Relaxed crystal structures

Mn3InC (R-3m), relaxed in PBE:
{"group": "R-3m", "cell": {"a": 5.466, "c": 7.064}, "sites": [["Mn", "9d", 0.5, 0, 0.5], ["In", "3b", 0, 0, 0.5], ["C", "3a", 0, 0, 0]]}
